Relaxed structures from a DFT study of a free-standing 0.37 nm thick (101) film of Mo2N (I41/amd); 6 atomic layers, both faces Mo-terminated and cut 0.94 Å above the next Mo/N layer

They can include metastable forms, forms that only their symmetry keeps from distorting, and reference structures, such as a clean host or a free molecule. Many lattices were held, and may come from another functional.

A film (4 Mo and 2 N atoms), relaxed in PBEsol:
6
Lattice="4.2553 0 0 2.1277 4.4976 0 0 0 17.9" pbc="T T F"
Mo 2.128 2.665 7.85
N 4.255 0.148 8.216
Mo 4.255 4.453 8.531
Mo 4.255 1.791 9.369
N 2.128 1.598 9.684
Mo 2.128 3.578 10.05

A film (4 Mo and 2 N atoms), relaxed in r2SCAN:
6
Lattice="4.2553 0 0 2.1277 4.4976 0 0 0 17.9" pbc="T T F"
Mo 2.128 2.664 7.843
N 4.255 0.168 8.194
Mo 4.255 4.457 8.506
Mo 4.255 1.786 9.394
N 2.128 1.577 9.706
Mo 2.128 3.579 10.057

A film (4 Mo and 2 N atoms, net moment 1.8 μB), relaxed in r2SCAN:
6
Lattice="4.2553 0 0 2.1277 4.4976 0 0 0 17.9" pbc="T T F"
Mo 2.128 2.657 7.812
N 4.255 0.167 8.314
Mo 4.255 4.302 8.467
Mo 4.255 1.941 9.433
N 2.128 1.579 9.586
Mo 2.128 3.587 10.088
